Relaxed structures: MgCd2AsClI2

In MgCd2AsClI2, every As atom was replaced by P, Sb or Bi. Each began in the structure of MgCd2AsClI2, and the atoms and the lattice relaxed within its symmetry.

MgCd2AsClI2 (Pm), relaxed in AM05 (Quantum ESPRESSO):
{"group": "Pm", "cell": {"a": 7.444, "b": 4.408, "c": 7.489, "beta": 90.73}, "sites": [["As", "1a", 0.7066, 0, 0.1332], ["Cd", "1a", 0.7093, 0, 0.4743], ["Cd", "1b", 0.5721, 0.5, 0.03], ["Cl", "1b", 0.181, 0.5, 0.0828], ["I", "1a", 0.0488, 0, 0.6454], ["I", "1b", 0.5149, 0.5, 0.6366], ["Mg", "1a", 0.0285, 0, 0.0127]]}

MgCd2AsClI2 (Pm), relaxed in r2SCAN+SOC (our DFT code):
{"group": "Pm", "cell": {"a": 7.415, "b": 4.41, "c": 7.452, "beta": 91.45}, "sites": [["As", "1a", 0.708, 0, 0.1287], ["Cd", "1a", 0.7086, 0, 0.4709], ["Cd", "1b", 0.5686, 0.5, 0.0294], ["Cl", "1b", 0.1827, 0.5, 0.0909], ["I", "1a", 0.0515, 0, 0.6481], ["I", "1b", 0.5105, 0.5, 0.6303], ["Mg", "1a", 0.0314, 0, 0.0168]]}

MgCd2AsClI2 (Pm), relaxed in LDA (SIESTA):
{"group": "Pm", "cell": {"a": 7.153, "b": 4.339, "c": 7.197, "beta": 94.7}, "sites": [["As", "1a", 0.1209, 0, 0.7064], ["Cd", "1a", 0.4732, 0, 0.7027], ["Cd", "1b", 0.0109, 0.5, 0.5608], ["Cl", "1b", 0.1194, 0.5, 0.2009], ["I", "1a", 0.6518, 0, 0.0621], ["I", "1b", 0.6057, 0.5, 0.4887], ["Mg", "1a", 0.033, 0, 0.0397]]}

MgCd2PClI2 (Pm), relaxed in PBEsol (our DFT code):
{"group": "Pm", "cell": {"a": 7.267, "b": 4.306, "c": 7.27, "beta": 90.92}, "sites": [["Cd", "1a", 0.4663, 0, 0.7083], ["Cd", "1b", 0.0294, 0.5, 0.5784], ["Cl", "1b", 0.0972, 0.5, 0.1858], ["I", "1a", 0.6429, 0, 0.053], ["I", "1b", 0.6305, 0.5, 0.5047], ["Mg", "1a", 0.0206, 0, 0.0264], ["P", "1a", 0.1281, 0, 0.7046]]}

MgCd2PClI2 (Pm), relaxed in r2SCAN+SOC (our DFT code):
{"group": "Pm", "cell": {"a": 7.344, "b": 4.338, "c": 7.383, "beta": 91.0}, "sites": [["Cd", "1a", 0.4633, 0, 0.7088], ["Cd", "1b", 0.0304, 0.5, 0.5818], ["Cl", "1b", 0.0971, 0.5, 0.1816], ["I", "1a", 0.6461, 0, 0.0485], ["I", "1b", 0.6297, 0.5, 0.5072], ["Mg", "1a", 0.0216, 0, 0.0259], ["P", "1a", 0.1268, 0, 0.7074]]}

MgCd2PClI2 (Pm), relaxed in HSE06 (VASP):
{"group": "Pm", "cell": {"a": 7.395, "b": 4.341, "c": 7.459, "beta": 90.68}, "sites": [["Cd", "1a", 0.4653, 0, 0.7111], ["Cd", "1b", 0.0292, 0.5, 0.5874], ["Cl", "1b", 0.091, 0.5, 0.1756], ["I", "1a", 0.6474, 0, 0.0459], ["I", "1b", 0.6324, 0.5, 0.5103], ["Mg", "1a", 0.0199, 0, 0.0223], ["P", "1a", 0.1298, 0, 0.7087]]}

MgCd2SbClI2 (Pm), relaxed in PBEsol (our DFT code):
{"group": "Pm", "cell": {"a": 7.375, "b": 4.568, "c": 7.652, "beta": 91.4}, "sites": [["Cd", "1a", 0.7113, 0, 0.4925], ["Cd", "1b", 0.5455, 0.5, 0.0262], ["Cl", "1b", 0.1777, 0.5, 0.0702], ["I", "1a", 0.0636, 0, 0.6454], ["I", "1b", 0.5226, 0.5, 0.6406], ["Mg", "1a", 0.0406, 0, 0.0016], ["Sb", "1a", 0.6999, 0, 0.1385]]}

MgCd2SbClI2 (Pm), relaxed in r2SCAN+SOC (our DFT code):
{"group": "Pm", "cell": {"a": 7.488, "b": 4.593, "c": 7.734, "beta": 91.6}, "sites": [["Cd", "1a", 0.7102, 0, 0.4886], ["Cd", "1b", 0.5476, 0.5, 0.0275], ["Cl", "1b", 0.1778, 0.5, 0.0705], ["I", "1a", 0.0583, 0, 0.6492], ["I", "1b", 0.5232, 0.5, 0.6393], ["Mg", "1a", 0.0408, 0, 0.0031], ["Sb", "1a", 0.7033, 0, 0.1367]]}

MgCd2SbClI2 (Pm), relaxed in HSE06 (VASP):
{"group": "Pm", "cell": {"a": 7.522, "b": 4.6, "c": 7.791, "beta": 91.09}, "sites": [["Cd", "1a", 0.7127, 0, 0.4896], ["Cd", "1b", 0.5488, 0.5, 0.0299], ["Cl", "1b", 0.1756, 0.5, 0.0637], ["I", "1a", 0.0569, 0, 0.6497], ["I", "1b", 0.5281, 0.5, 0.6428], ["Mg", "1a", 0.0364, 0, 0.0001], ["Sb", "1a", 0.7027, 0, 0.1393]]}

MgCd2BiClI2 (Pm), relaxed in PBEsol (our DFT code):
{"group": "Pm", "cell": {"a": 7.452, "b": 4.616, "c": 7.75, "beta": 91.99}, "sites": [["Bi", "1a", 0.7042, 0, 0.1395], ["Cd", "1a", 0.7092, 0, 0.4984], ["Cd", "1b", 0.5386, 0.5, 0.0218], ["Cl", "1b", 0.1777, 0.5, 0.0671], ["I", "1a", 0.0618, 0, 0.6484], ["I", "1b", 0.5225, 0.5, 0.64], ["Mg", "1a", 0.0472, 0, 0.9998]]}

MgCd2BiClI2 (Pm), relaxed in AM05 (Quantum ESPRESSO):
{"group": "Pm", "cell": {"a": 7.601, "b": 4.638, "c": 7.856, "beta": 91.0}, "sites": [["Bi", "1a", 0.7048, 0, 0.1413], ["Cd", "1a", 0.7102, 0, 0.4968], ["Cd", "1b", 0.5422, 0.5, 0.0273], ["Cl", "1b", 0.1771, 0.5, 0.0592], ["I", "1a", 0.0538, 0, 0.648], ["I", "1b", 0.5304, 0.5, 0.6465], ["Mg", "1a", 0.0427, 0, 0.9959]]}

MgCd2BiClI2 (Pm), relaxed in r2SCAN+SOC (our DFT code):
{"group": "Pm", "cell": {"a": 7.591, "b": 4.62, "c": 7.842, "beta": 92.02}, "sites": [["Bi", "1a", 0.7096, 0, 0.1377], ["Cd", "1a", 0.7077, 0, 0.4939], ["Cd", "1b", 0.5411, 0.5, 0.0236], ["Cl", "1b", 0.1782, 0.5, 0.0675], ["I", "1a", 0.0553, 0, 0.6522], ["I", "1b", 0.5222, 0.5, 0.6399], ["Mg", "1a", 0.0472, 0, 0.0004]]}

MgCd2BiClI2 (Pm), relaxed in HSE06 (VASP):
{"group": "Pm", "cell": {"a": 7.603, "b": 4.645, "c": 7.887, "beta": 91.51}, "sites": [["Bi", "1a", 0.7064, 0, 0.1402], ["Cd", "1a", 0.7112, 0, 0.4951], ["Cd", "1b", 0.5419, 0.5, 0.0265], ["Cl", "1b", 0.176, 0.5, 0.0599], ["I", "1a", 0.0553, 0, 0.6524], ["I", "1b", 0.5287, 0.5, 0.6431], ["Mg", "1a", 0.0418, 0, 0.9978]]}

MgCd2PClI2 (Pm), held on the lattice of MgCd2AsClI2, relaxed in r2SCAN (our DFT code):
{"group": "Pm", "cell": {"a": 7.414, "b": 4.411, "c": 7.451, "beta": 91.54}, "sites": [["Cd", "1a", 0.7098, 0, 0.4619], ["Cd", "1b", 0.5849, 0.5, 0.0332], ["Cl", "1b", 0.175, 0.5, 0.0911], ["I", "1a", 0.0478, 0, 0.6496], ["I", "1b", 0.5167, 0.5, 0.6308], ["Mg", "1a", 0.022, 0, 0.0199], ["P", "1a", 0.705, 0, 0.1283]]}

MgCd2PClI2 (Pm), held on the lattice of MgCd2AsClI2, relaxed in PBEsol (our DFT code):
{"group": "Pm", "cell": {"a": 7.311, "b": 4.382, "c": 7.379, "beta": 91.3}, "sites": [["Cd", "1a", 0.7098, 0, 0.4652], ["Cd", "1b", 0.5808, 0.5, 0.0336], ["Cl", "1b", 0.1792, 0.5, 0.0887], ["I", "1a", 0.0522, 0, 0.6458], ["I", "1b", 0.5159, 0.5, 0.6334], ["Mg", "1a", 0.0217, 0, 0.0182], ["P", "1a", 0.7016, 0, 0.1301]]}

MgCd2PClI2 (Pm), held on the lattice of MgCd2AsClI2, relaxed in r2SCAN+SOC (our DFT code):
{"group": "Pm", "cell": {"a": 7.414, "b": 4.41, "c": 7.452, "beta": 91.53}, "sites": [["Cd", "1a", 0.7098, 0, 0.4618], ["Cd", "1b", 0.5853, 0.5, 0.033], ["Cl", "1b", 0.1749, 0.5, 0.0912], ["I", "1a", 0.0478, 0, 0.6496], ["I", "1b", 0.5165, 0.5, 0.6309], ["Mg", "1a", 0.022, 0, 0.0202], ["P", "1a", 0.7049, 0, 0.1283]]}

MgCd2PClI2 (Pm), held on the lattice of MgCd2AsClI2, relaxed in HSE06 (VASP):
{"group": "Pm", "cell": {"a": 7.461, "b": 4.416, "c": 7.514, "beta": 91.13}, "sites": [["Cd", "1a", 0.7126, 0, 0.4633], ["Cd", "1b", 0.5906, 0.5, 0.0325], ["Cl", "1b", 0.1676, 0.5, 0.0853], ["I", "1a", 0.0459, 0, 0.6508], ["I", "1b", 0.5209, 0.5, 0.634], ["Mg", "1a", 0.0181, 0, 0.0177], ["P", "1a", 0.7055, 0, 0.1313]]}
